Relaxed point defects in Y2O3 (Pnma)

Each is one defect in a periodic cell, named by the atoms that it adds and removes. Nearby atoms may have rearranged, and its site needn't be the most stable one. Unless it was free, the lattice is the bulk crystal's, which may come from another functional.

O in place of one Y atom (O73Y47, charge -3), loosely relaxed in r2SCAN:
120
Lattice="5.9752 -9.9441 0 5.9752 9.9441 0 0 0 12.9259" pbc="T T T"
O 6.755 -7.177 0.636
Y 4.455 -0.837 0.607
Y 4.471 2.51 0.603
Y 10.404 2.467 0.62
Y 4.461 -4.151 0.654
O 0.78 -0.987 0.736
Y 10.431 -0.796 0.745
Y 4.464 5.826 0.655
O 6.808 -4.109 0.776
O 6.771 -0.854 0.816
O 6.778 2.541 0.811
O 6.809 5.8 0.787
O 3.166 -2.486 1.342
O 9.061 -2.504 1.291
O 3.23 0.843 1.341
O 9.002 0.834 1.312
O 3.169 4.158 1.312
O 9.103 4.163 1.33
O 5.634 -8.647 2.346
Y 7.157 -5.904 2.433
Y 7.068 -2.508 2.527
Y 7.076 4.206 2.523
Y 7.06 7.636 2.521
Y 7.026 0.847 2.68
O 5.213 -7.29 2.806
O 5.21 -4.157 2.841
O 5.151 -0.808 2.832
O 5.159 2.433 2.83
O 5.203 5.723 2.846
O 11.081 -1.155 2.863
O 8.188 -4.144 3.621
O 8.191 -0.878 3.627
Y 3.692 0.816 3.591
O 8.189 2.566 3.621
O 8.197 5.801 3.635
O 2.277 -1.006 3.739
O 2.282 2.679 3.716
Y 4.076 -2.46 3.926
Y 10.28 0.686 3.945
Y 4.053 -5.746 3.962
Y 10.012 -2.626 3.962
Y 4.105 4.06 3.959
O 6.238 0.82 5.049
O 6.12 -2.503 5.11
O 6.121 4.128 5.141
O 6.054 -5.821 5.197
O 6.07 7.424 5.229
O 6.054 -9.144 5.334
O 3.811 -4.153 5.664
O 3.83 -0.855 5.708
O 9.784 -0.874 5.675
O 3.828 2.465 5.699
O 9.786 2.48 5.667
O 3.801 5.736 5.694
Y 7.421 -7.471 5.816
Y 7.403 -4.175 5.801
Y 7.438 -0.846 5.813
Y 7.456 2.471 5.806
Y 7.421 5.791 5.814
Y 1.45 -0.858 5.855
Y 4.557 0.813 7.034
Y 4.557 -5.819 7.137
Y 4.55 -2.479 7.135
Y 4.554 4.108 7.144
Y 4.566 7.447 7.141
Y 10.54 0.817 7.159
O 8.126 -5.83 7.293
O 2.166 -2.515 7.307
O 8.148 -2.534 7.282
O 2.175 0.818 7.307
O 8.171 0.81 7.304
O 8.148 4.151 7.294
O 5.816 -4.145 7.897
O 5.858 -0.832 7.867
O 5.853 2.462 7.879
O 5.809 5.779 7.937
O 5.833 9.104 7.935
O 5.811 -7.467 7.951
Y 7.898 -4.135 9.013
Y 7.91 2.472 9.033
Y 7.9 5.796 9.042
Y 1.921 -0.799 9.09
Y 7.914 -0.823 9.05
Y 1.932 2.452 9.06
O 3.77 -5.812 9.3
O 9.748 -2.456 9.299
O 3.771 -2.449 9.307
O 3.791 0.829 9.285
O 9.747 0.84 9.338
O 3.77 4.124 9.304
O 6.772 -5.802 10.056
O 6.761 -2.48 10.071
O 0.784 0.838 10.15
O 6.774 0.832 10.084
O 6.774 4.113 10.083
O 6.765 7.464 10.092
Y 4.905 -4.137 10.349
Y 4.923 -0.811 10.347
Y 4.927 2.476 10.342
Y 4.908 5.819 10.348
Y 4.939 -7.451 10.361
Y 10.891 -0.812 10.415
O 2.814 -4.142 11.43
O 8.822 -4.096 11.418
O 8.796 -0.807 11.486
O 2.87 2.463 11.547
O 2.853 -0.781 11.567
O 8.843 2.482 11.55
O 5.103 -5.733 12.023
O 5.155 -2.494 12.069
O 5.204 0.84 12.085
O 5.162 4.186 12.071
O 5.118 7.451 12.078
Y 7.57 -5.76 12.17
Y 1.57 -2.479 12.242
O 11.129 0.82 12.153
Y 7.556 -2.47 12.259
Y 7.551 0.833 12.335
Y 7.554 4.153 12.258
Y 1.525 0.859 12.602

O in place of one Y atom (O73Y47, charge -5), loosely relaxed in r2SCAN:
120
Lattice="5.9752 -9.9441 0 5.9752 9.9441 0 0 0 12.9259" pbc="T T T"
Y 1.416 0.829 0.017
Y 4.443 -0.845 0.626
Y 4.443 2.503 0.627
O 6.791 -7.098 0.699
Y 4.471 -4.176 0.678
O 0.816 -1.188 0.7
Y 10.474 -0.797 0.705
Y 10.474 2.454 0.704
Y 4.471 5.833 0.679
O 6.802 -4.121 0.772
O 6.756 -0.869 0.809
O 6.756 2.527 0.809
O 6.802 5.779 0.772
O 9.043 -2.511 1.254
O 8.973 0.829 1.343
O 9.044 4.169 1.254
O 3.2 -2.514 1.357
O 3.223 0.829 1.424
O 3.201 4.171 1.357
O 5.672 -9.115 1.649
Y 7.066 -5.895 2.51
Y 7.056 -2.532 2.503
Y 7.056 4.19 2.503
Y 7.065 7.554 2.511
Y 7.08 0.829 2.709
O 5.142 -6.998 2.858
O 5.207 -4.061 2.864
O 11.117 -1.288 2.859
O 5.159 -0.793 2.853
O 5.159 2.451 2.853
O 5.207 5.719 2.864
Y 10.731 0.829 3.537
O 8.138 -0.964 3.628
O 8.138 2.622 3.628
O 8.174 -4.132 3.651
O 2.269 -1.019 3.741
Y 3.752 0.829 3.672
O 2.269 2.677 3.741
O 8.174 5.79 3.651
Y 4.079 -2.436 3.944
Y 4.079 4.094 3.944
Y 3.996 -5.716 4.008
Y 9.971 -2.569 4.008
O 6.239 0.829 5.037
O 6.087 -2.484 5.201
O 6.087 4.142 5.2
O 6.124 -9.115 5.254
O 6.072 -5.773 5.271
O 6.073 7.431 5.269
O 3.793 -4.089 5.714
O 9.772 -0.91 5.695
O 3.83 -0.811 5.713
O 3.83 2.468 5.713
O 9.772 2.567 5.694
O 3.793 5.747 5.714
Y 7.408 -4.145 5.831
Y 7.46 -0.828 5.801
Y 7.461 2.485 5.801
Y 7.408 5.803 5.831
Y 7.433 -7.436 5.857
Y 1.458 -0.85 5.857
Y 10.498 0.829 7.032
Y 4.564 -2.462 7.149
Y 4.562 0.828 7.069
Y 4.563 4.119 7.148
Y 4.568 -5.801 7.15
Y 4.568 7.459 7.15
O 8.147 -5.799 7.321
O 2.172 -2.487 7.321
O 8.133 -2.517 7.313
O 2.194 0.829 7.311
O 8.149 0.829 7.277
O 8.133 4.173 7.313
O 5.839 -7.473 7.87
O 5.849 -0.81 7.896
O 5.848 2.468 7.896
O 5.812 5.786 7.949
O 5.84 9.131 7.87
O 5.812 -4.129 7.95
Y 7.91 -4.132 9.041
Y 7.91 5.79 9.041
Y 1.917 -0.784 9.073
Y 7.91 -0.818 9.057
Y 1.916 2.441 9.073
Y 7.909 2.475 9.057
O 3.782 -5.826 9.296
O 9.757 -2.461 9.296
O 3.772 -2.448 9.327
O 3.778 0.829 9.306
O 9.741 0.829 9.272
O 3.772 4.107 9.327
O 6.774 -5.821 10.056
O 6.757 -2.473 10.083
O 0.751 0.828 10.058
O 6.752 0.829 10.088
O 6.757 4.13 10.083
O 6.774 7.478 10.057
Y 4.929 -7.49 10.377
Y 4.915 -4.158 10.355
Y 4.91 -0.816 10.38
Y 10.904 -0.797 10.377
Y 4.91 2.473 10.38
Y 4.915 5.817 10.356
O 2.824 -4.185 11.386
O 8.8 -4.102 11.387
O 8.774 -0.805 11.452
O 8.775 2.463 11.453
O 2.866 -0.777 11.626
O 2.866 2.436 11.625
O 5.111 -5.763 12.024
O 11.077 0.829 12.026
O 5.111 7.421 12.024
O 5.147 -2.518 12.081
O 5.206 0.829 12.107
O 5.147 4.176 12.08
Y 7.589 -5.779 12.181
Y 1.614 -2.506 12.181
Y 7.562 -2.474 12.263
Y 7.548 0.829 12.345
Y 7.562 4.132 12.263

O in place of one Y atom (O73Y47, charge -2, atomic moments summing to 0.9 μB), loosely relaxed in r2SCAN:
120
Lattice="5.9752 -9.9441 0 5.9752 9.9441 0 0 0 12.9259" pbc="T T T"
Y 4.427 -4.148 0.641
Y 4.53 -0.887 0.615
Y 4.529 2.542 0.614
Y 4.427 5.803 0.641
O 6.73 -7.322 0.666
O 0.754 -0.967 0.665
Y 10.42 -0.844 0.669
Y 10.42 2.498 0.669
O 6.781 -4.14 0.771
O 6.819 -0.834 0.815
O 6.819 2.489 0.815
O 6.781 5.794 0.772
O 3.069 0.826 1.122
O 9.074 -2.518 1.315
O 3.143 -2.448 1.323
O 3.143 4.102 1.325
O 9.074 4.173 1.316
O 9.172 0.827 1.458
O 2.375 0.829 2.298
Y 7.068 -6.015 2.51
Y 7.059 -2.576 2.538
Y 7.06 4.231 2.539
Y 7.067 7.67 2.509
Y 7.083 0.827 2.64
O 5.139 -7.285 2.826
O 5.178 -4.121 2.821
O 11.114 -1.005 2.825
O 5.139 -0.775 2.81
O 5.141 2.432 2.811
O 5.179 5.777 2.822
O 8.17 -4.172 3.609
O 8.166 -0.922 3.608
O 8.167 2.577 3.609
O 8.171 5.827 3.611
O 2.31 -1.076 3.818
Y 10.335 0.827 3.824
O 2.311 2.733 3.82
Y 4.037 -5.76 3.911
Y 4.073 -2.483 3.918
Y 10.011 -2.528 3.912
Y 4.073 4.14 3.918
Y 4.011 0.829 4.021
O 6.21 0.827 4.973
O 6.111 -2.491 5.093
O 6.112 4.146 5.093
O 6.042 -5.802 5.193
O 6.04 7.458 5.194
O 6.057 -9.116 5.287
O 9.764 -0.834 5.646
O 9.764 2.49 5.646
O 3.782 -4.111 5.665
O 3.884 -0.771 5.743
O 3.885 2.428 5.745
O 3.783 5.765 5.665
Y 7.393 -7.457 5.848
Y 7.397 -4.165 5.788
Y 1.419 -0.831 5.846
Y 7.445 -0.832 5.767
Y 7.446 2.487 5.768
Y 7.395 5.821 5.79
Y 4.532 -5.801 7.106
Y 4.54 -2.476 7.125
Y 10.487 0.828 7.106
Y 4.539 4.133 7.126
Y 4.533 7.455 7.105
Y 4.536 0.827 7.204
O 8.127 -5.814 7.292
O 2.154 -2.475 7.291
O 8.115 -2.491 7.268
O 2.15 0.828 7.335
O 8.091 0.827 7.278
O 8.114 4.147 7.267
O 5.775 -7.458 7.926
O 5.805 -4.142 7.885
O 5.805 5.798 7.886
O 5.776 9.112 7.925
O 5.801 -0.835 7.964
O 5.799 2.491 7.966
Y 7.881 -4.144 9.009
Y 7.862 -0.83 9.025
Y 7.862 2.485 9.024
Y 7.881 5.798 9.007
Y 1.887 -0.82 9.071
Y 1.885 2.475 9.072
O 3.734 -5.802 9.286
O 3.749 -2.485 9.297
O 9.71 -2.487 9.285
O 3.752 0.828 9.324
O 9.692 0.827 9.299
O 3.749 4.14 9.298
O 6.733 -5.786 10.07
O 6.748 -2.503 10.09
O 0.726 0.826 10.128
O 6.728 0.827 10.123
O 6.748 4.159 10.09
O 6.734 7.443 10.069
Y 4.889 -4.156 10.341
Y 4.881 -0.837 10.349
Y 4.891 5.81 10.342
Y 4.867 -7.458 10.353
Y 10.843 -0.832 10.352
Y 4.883 2.492 10.352
O 2.844 -4.151 11.483
O 8.82 -4.139 11.483
O 2.802 -0.81 11.473
O 8.788 -0.821 11.495
O 2.801 2.463 11.47
O 8.787 2.475 11.494
O 5.097 -5.765 12.049
O 5.097 7.419 12.048
O 5.16 -2.47 12.092
O 5.138 0.827 12.144
O 11.061 0.827 12.116
O 5.16 4.124 12.094
Y 7.527 -5.791 12.227
Y 1.551 -2.5 12.228
Y 7.558 -2.493 12.266
Y 7.535 0.827 12.287
Y 7.556 4.147 12.266
Y 1.421 0.828 12.365

O in place of one Y atom (O73Y47, charge -4, atomic moments summing to 0.9 μB), loosely relaxed in r2SCAN:
120
Lattice="5.9752 -9.9441 0 5.9752 9.9441 0 0 0 12.9259" pbc="T T T"
Y 4.451 -0.843 0.623
Y 4.452 2.498 0.621
O 6.735 -7.151 0.699
Y 4.457 -4.159 0.663
O 0.76 -1.135 0.698
Y 10.435 -0.811 0.688
Y 10.435 2.468 0.688
Y 4.457 5.82 0.663
O 6.793 -4.127 0.779
O 6.778 -0.853 0.814
O 6.777 2.513 0.817
O 6.793 5.782 0.78
O 3.166 -2.5 1.338
O 9.05 -2.509 1.255
O 3.168 4.157 1.337
O 9.051 4.167 1.254
O 3.233 0.829 1.394
O 9.059 0.829 1.393
O 5.961 -9.115 1.851
Y 7.062 -5.923 2.525
Y 7.05 -2.534 2.511
Y 7.054 4.192 2.515
Y 7.06 7.58 2.524
Y 7.064 0.83 2.705
O 5.111 -7.094 2.832
O 11.086 -1.192 2.833
O 5.158 -0.805 2.843
O 5.157 2.465 2.844
O 5.195 -4.087 2.851
O 5.195 5.742 2.851
O 8.171 -4.138 3.637
O 8.142 -0.955 3.624
Y 3.738 0.828 3.648
O 8.143 2.612 3.624
O 8.172 5.798 3.638
O 2.274 -1.017 3.738
Y 10.619 0.829 3.676
O 2.275 2.673 3.739
Y 4.079 -2.443 3.943
Y 4.076 4.101 3.946
Y 4.002 -5.722 3.982
Y 9.979 -2.565 3.98
O 6.245 0.83 5.029
O 6.074 -5.783 5.226
O 6.094 -2.487 5.179
O 6.092 4.144 5.178
O 6.076 7.44 5.226
O 6.118 -9.115 5.274
O 3.793 -4.102 5.699
O 9.788 -0.873 5.663
O 3.831 -0.814 5.706
O 3.831 2.47 5.707
O 9.788 2.53 5.665
O 3.793 5.762 5.699
Y 7.406 -4.15 5.823
Y 7.46 -0.83 5.799
Y 7.46 2.49 5.798
Y 7.406 5.804 5.823
Y 7.438 -7.434 5.852
Y 1.463 -0.85 5.853
Y 4.565 -5.803 7.135
Y 4.563 -2.464 7.14
Y 4.557 0.826 7.063
Y 10.511 0.826 7.07
Y 4.562 4.124 7.14
Y 4.565 7.463 7.136
O 8.145 -5.798 7.317
O 2.17 -2.491 7.316
O 8.143 -2.507 7.301
O 2.187 0.83 7.316
O 8.158 0.831 7.283
O 8.144 4.163 7.303
O 5.832 -7.468 7.89
O 5.813 -4.133 7.933
O 5.847 -0.813 7.894
O 5.844 2.47 7.894
O 5.813 5.792 7.933
O 5.834 9.125 7.891
Y 7.906 -4.139 9.038
Y 7.909 -0.82 9.042
Y 7.904 2.477 9.046
Y 7.905 5.796 9.038
Y 1.917 -0.789 9.078
Y 1.913 2.447 9.08
O 3.779 -5.826 9.295
O 3.771 -2.451 9.322
O 9.754 -2.461 9.295
O 3.779 0.831 9.308
O 9.742 0.831 9.297
O 3.772 4.107 9.323
O 6.77 -5.814 10.07
O 6.761 -2.47 10.081
O 0.754 0.827 10.101
O 6.765 0.827 10.095
O 6.76 4.129 10.082
O 6.77 7.474 10.069
Y 4.929 -7.48 10.385
Y 4.91 -4.156 10.355
Y 4.909 -0.816 10.37
Y 10.9 -0.806 10.383
Y 4.913 2.473 10.374
Y 4.91 5.814 10.354
O 2.821 -4.172 11.404
O 8.796 -4.114 11.404
O 8.796 -0.807 11.493
O 8.799 2.466 11.492
O 2.851 -0.778 11.621
O 2.852 2.435 11.62
O 5.1 -5.761 12.035
O 5.101 7.42 12.034
O 5.153 -2.506 12.079
O 5.207 0.827 12.098
O 11.1 0.828 12.101
O 5.153 4.165 12.081
Y 7.572 -5.781 12.205
Y 1.596 -2.507 12.206
Y 7.557 -2.483 12.265
Y 7.542 0.832 12.34
Y 7.557 4.137 12.264
Y 1.475 0.83 12.822

Y in place of one O atom (O71Y49, charge +1, atomic moments summing to 1.6 μB), loosely relaxed in r2SCAN:
120
Lattice="5.9752 -9.9441 0 5.9752 9.9441 0 0 0 12.9259" pbc="T T T"
Y 4.397 -0.827 0.647
Y 4.397 2.484 0.646
Y 4.408 -4.131 0.669
Y 10.408 -0.831 0.703
Y 10.408 2.488 0.703
Y 4.407 5.788 0.669
O 6.789 -7.457 0.825
O 6.797 -4.137 0.845
O 0.814 -0.83 0.825
O 6.784 -0.825 0.832
O 6.784 2.483 0.831
O 6.797 5.794 0.845
O 3.114 -2.478 1.404
O 9.116 -2.484 1.439
O 3.116 0.829 1.355
O 3.114 4.135 1.404
O 9.116 4.141 1.439
O 9.136 0.829 1.46
Y 1.084 0.829 2.543
Y 7.029 -5.798 2.599
Y 7.013 -2.487 2.563
Y 6.948 0.829 2.567
Y 7.014 4.145 2.563
Y 7.028 7.456 2.599
O 5.184 -7.451 2.834
O 5.177 -4.121 2.839
O 5.157 -0.821 2.839
O 11.159 -0.835 2.835
O 5.157 2.478 2.838
O 5.177 5.778 2.839
O 8.163 -4.132 3.63
O 2.201 -0.823 3.637
O 8.11 -0.812 3.585
O 2.201 2.48 3.637
O 8.11 2.469 3.585
O 8.163 5.79 3.63
Y 9.946 0.829 3.721
Y 4.018 -5.781 3.862
Y 4.032 -2.478 3.895
Y 9.993 -2.506 3.861
Y 4.023 0.829 3.937
Y 4.032 4.135 3.895
O 6.123 -5.79 5.034
O 6.08 0.829 5.048
O 6.123 7.448 5.034
O 6.082 -9.115 5.077
O 6.08 -2.494 5.069
O 6.08 4.152 5.068
O 9.686 -0.888 5.539
O 9.686 2.544 5.538
O 3.785 -4.12 5.626
O 3.785 5.778 5.626
O 3.781 -0.803 5.679
O 3.78 2.461 5.68
Y 7.391 -7.435 5.836
Y 7.39 -4.145 5.817
Y 1.416 -0.851 5.836
Y 7.338 -0.84 5.758
Y 7.338 2.498 5.758
Y 7.39 5.802 5.817
Y 10.301 0.829 6.758
Y 4.492 -5.744 7.065
Y 4.547 -2.473 7.101
Y 4.547 4.13 7.101
Y 4.492 7.401 7.064
Y 4.528 0.828 7.162
O 8.123 0.828 7.247
O 8.175 -5.763 7.335
O 2.2 -2.524 7.334
O 8.128 -2.461 7.266
O 8.128 4.117 7.266
O 2.122 0.828 7.39
O 5.775 -7.391 7.587
O 5.776 9.048 7.587
O 5.835 -4.126 7.823
O 5.864 -0.82 7.845
O 5.864 2.476 7.844
O 5.835 5.783 7.822
Y 6.31 -9.115 8.649
Y 7.889 -4.073 9.014
Y 7.919 -0.826 8.957
Y 7.92 2.483 8.956
Y 7.889 5.73 9.014
O 9.98 0.829 9.213
O 3.751 -5.761 9.291
O 3.871 -2.494 9.336
O 9.727 -2.526 9.291
Y 2.179 -1.064 9.284
O 3.902 0.829 9.341
Y 2.18 2.72 9.285
O 3.872 4.151 9.336
O 6.761 -5.636 10.14
O 6.795 -2.417 10.094
O 6.857 0.829 10.095
O 6.796 4.074 10.094
O 6.76 7.292 10.141
Y 4.94 -4.094 10.396
Y 5.041 -0.804 10.391
Y 5.042 2.461 10.391
Y 4.94 5.752 10.396
Y 4.78 -7.276 10.56
Y 10.755 -1.01 10.56
O 2.887 -0.87 11.526
O 2.888 2.527 11.526
O 2.881 -4.149 11.587
O 8.855 -4.137 11.586
O 8.82 -0.827 11.62
O 8.821 2.484 11.621
O 5.194 -2.489 12.123
O 5.195 0.829 12.1
O 11.137 0.828 12.095
O 5.193 4.146 12.123
O 5.15 -5.778 12.177
Y 1.529 0.828 12.236
O 5.149 7.435 12.176
Y 7.529 -5.786 12.336
Y 1.554 -2.501 12.336
Y 7.538 -2.499 12.312
Y 7.537 0.829 12.327
Y 7.538 4.156 12.312

Y in place of one O atom (O71Y49, charge +3), loosely relaxed in r2SCAN:
120
Lattice="5.9752 -9.9441 0 5.9752 9.9441 0 0 0 12.9259" pbc="T T T"
Y 4.375 -0.83 0.643
Y 10.363 -0.82 0.645
Y 4.388 2.497 0.641
Y 10.39 2.524 0.594
Y 4.422 5.787 0.62
Y 4.393 -4.138 0.656
O 6.793 -7.431 0.79
O 6.78 -4.123 0.813
O 6.75 -0.828 0.832
O 6.753 2.493 0.822
O 6.79 5.808 0.82
O 0.785 -0.833 0.856
O 3.104 -2.482 1.428
O 3.106 0.831 1.393
O 9.074 0.871 1.412
O 9.074 4.144 1.362
O 3.108 4.156 1.373
O 9.12 -2.498 1.468
Y 1.127 0.925 2.436
Y 7.046 -5.773 2.535
Y 6.932 -2.469 2.532
Y 6.848 0.819 2.533
Y 7.041 4.142 2.532
Y 7.108 7.392 2.547
O 5.163 -7.438 2.8
O 5.183 -4.128 2.836
O 5.114 -0.823 2.845
O 5.14 2.453 2.838
O 5.173 5.778 2.821
O 11.067 -0.767 2.864
O 8.13 -4.136 3.607
O 8.049 -0.806 3.563
Y 9.675 1.029 3.606
O 2.206 2.538 3.632
O 8.066 2.497 3.602
O 8.221 5.739 3.641
Y 9.8 -2.659 3.693
O 2.087 -0.808 3.778
Y 4.084 -5.762 3.921
Y 4.083 -2.522 3.948
Y 4.01 0.84 3.947
Y 4.072 4.091 3.918
Y 5.688 9.308 4.872
O 6.138 -2.526 5.04
O 6.308 7.368 5.01
O 6.109 -5.822 5.093
O 6.1 0.853 5.063
O 6.099 4.146 5.113
O 9.688 -0.758 5.52
O 9.776 2.444 5.579
O 3.795 5.827 5.608
O 3.838 -4.129 5.675
O 4.018 -0.855 5.703
O 3.814 2.466 5.66
Y 7.452 -7.439 5.817
Y 7.412 -4.167 5.826
Y 7.345 -0.829 5.764
Y 7.386 2.487 5.828
Y 7.467 5.733 5.86
Y 1.948 -0.886 6.094
Y 4.561 -5.804 7.121
Y 4.544 4.144 7.117
Y 4.488 7.4 7.141
Y 4.66 -2.524 7.216
Y 4.644 0.856 7.198
Y 10.391 0.91 7.214
O 8.156 -5.817 7.3
O 8.141 -2.475 7.262
O 8.103 0.828 7.291
O 8.173 4.105 7.298
O 5.838 9.153 7.288
O 2.28 -2.55 7.403
O 2.3 0.836 7.378
O 5.81 -7.479 7.879
O 5.879 -4.186 7.879
O 5.876 -0.831 7.903
O 5.849 2.527 7.892
O 5.827 5.819 7.863
Y 7.894 -0.832 9.005
Y 1.928 2.488 9.039
Y 7.887 -4.16 9.062
Y 7.868 2.503 9.068
Y 7.912 5.798 9.087
Y 2.047 -0.825 9.227
O 3.774 -5.789 9.311
O 9.767 -2.428 9.29
O 9.738 0.802 9.331
O 3.768 4.162 9.307
O 3.837 -2.461 9.364
O 3.829 0.815 9.367
O 6.749 -5.812 10.098
O 6.774 -2.477 10.114
O 0.755 0.783 10.068
O 6.773 0.817 10.12
O 6.741 4.156 10.104
O 6.729 7.512 10.078
Y 4.904 -7.433 10.354
Y 4.903 -4.138 10.405
Y 4.985 -0.815 10.41
Y 4.892 2.502 10.393
Y 4.899 5.804 10.353
Y 10.845 -0.823 10.467
O 2.798 -4.126 11.5
O 8.816 -4.122 11.511
O 2.799 -0.827 11.506
O 2.812 2.483 11.503
O 8.818 2.493 11.532
O 8.853 -0.823 11.646
O 5.141 -5.774 12.107
O 5.131 -2.48 12.132
O 5.135 0.83 12.135
O 11.13 0.84 12.125
O 5.136 4.151 12.109
O 5.143 7.464 12.126
Y 7.533 -5.783 12.266
Y 1.516 -2.486 12.284
Y 7.515 -2.486 12.282
Y 1.531 0.841 12.252
Y 7.52 0.845 12.298
Y 7.522 4.147 12.278

Y in place of one O atom (O71Y49, charge +5), loosely relaxed in r2SCAN:
120
Lattice="5.9752 -9.9441 0 5.9752 9.9441 0 0 0 12.9259" pbc="T T T"
O 6.664 -7.56 0.71
Y 4.413 -4.082 0.694
Y 4.463 -0.847 0.699
O 0.69 -0.727 0.709
Y 4.462 2.503 0.698
Y 4.413 5.74 0.693
O 6.797 -4.12 0.832
Y 10.335 -0.944 0.794
O 6.821 -0.825 0.838
O 6.821 2.483 0.837
Y 10.335 2.602 0.794
O 6.797 5.776 0.832
O 3.058 -2.44 1.355
O 3.126 0.828 1.363
O 9.221 0.829 1.437
O 3.058 4.097 1.355
O 9.113 -2.549 1.479
O 9.113 4.207 1.48
Y 7.032 -5.784 2.609
Y 7.014 -2.502 2.591
Y 1.036 0.829 2.576
Y 6.929 0.829 2.619
Y 7.014 4.16 2.591
Y 7.031 7.442 2.609
O 5.178 -4.1 2.846
O 5.155 2.489 2.85
O 5.177 5.757 2.846
O 5.197 -7.422 2.874
O 11.172 -0.864 2.874
O 5.156 -0.831 2.85
O 2.175 -0.824 3.631
O 8.125 -0.809 3.574
O 2.175 2.481 3.631
O 8.125 2.466 3.575
O 8.158 -4.161 3.652
Y 9.938 0.829 3.705
O 8.157 5.819 3.652
Y 4.024 -5.756 3.898
Y 4.026 -2.47 3.922
Y 9.999 -2.53 3.898
Y 4.025 4.128 3.922
Y 3.99 0.829 3.95
O 6.074 0.829 4.988
O 6.063 -9.115 5.098
O 6.101 -5.786 5.093
O 6.065 -2.511 5.087
O 6.065 4.168 5.086
O 6.101 7.444 5.093
O 9.668 -0.909 5.566
O 9.668 2.566 5.566
O 3.783 -4.115 5.653
O 3.743 -0.786 5.709
Y 7.311 -0.841 5.726
O 3.743 2.442 5.71
Y 7.311 2.498 5.726
O 3.783 5.773 5.654
Y 7.356 -7.432 5.83
Y 7.399 -4.154 5.833
Y 1.38 -0.853 5.83
Y 7.399 5.811 5.833
Y 10.204 0.828 6.705
Y 4.484 -5.73 7.083
Y 4.571 -2.479 7.094
Y 4.571 4.137 7.093
Y 4.484 7.389 7.083
Y 4.515 0.827 7.177
O 8.059 0.829 7.184
O 8.109 -2.478 7.285
O 8.109 4.135 7.285
O 8.169 -5.772 7.385
O 2.194 -2.515 7.384
O 5.75 -7.429 7.623
O 2.055 0.829 7.556
O 5.751 9.086 7.623
O 5.86 -0.806 7.831
O 5.86 2.463 7.831
O 5.813 -4.129 7.905
O 5.812 5.786 7.906
Y 6.168 -9.115 8.663
Y 7.884 -0.799 8.883
Y 7.883 2.456 8.884
Y 7.832 -4.035 9.038
Y 7.833 5.693 9.037
Y 2.254 -1.125 9.22
O 9.867 0.828 9.154
Y 2.253 2.781 9.221
O 3.734 -5.763 9.306
O 9.71 -2.525 9.306
O 3.907 -2.432 9.321
O 3.907 4.089 9.322
O 3.86 0.829 9.378
O 6.733 -5.812 10.113
O 6.813 -2.364 10.128
O 6.868 0.828 10.14
O 6.812 4.022 10.128
O 6.734 7.47 10.113
Y 4.891 -4.053 10.406
Y 5.068 -0.782 10.438
Y 5.069 2.438 10.439
Y 4.891 5.711 10.407
Y 4.759 -7.188 10.537
Y 10.734 -1.1 10.537
O 6.207 -9.116 10.798
O 2.856 -0.878 11.45
O 2.857 2.535 11.45
O 8.788 -4.162 11.5
O 2.813 -4.125 11.5
O 9.001 -0.768 11.777
O 9.001 2.426 11.777
O 5.181 -2.469 12.127
O 5.171 0.828 12.148
O 5.18 4.126 12.128
O 5.12 -5.713 12.162
O 5.12 7.371 12.163
Y 7.502 -5.798 12.333
Y 1.527 -2.49 12.333
Y 7.552 -2.502 12.327
Y 7.552 4.159 12.327
Y 1.817 0.829 12.397
Y 7.568 0.829 12.381
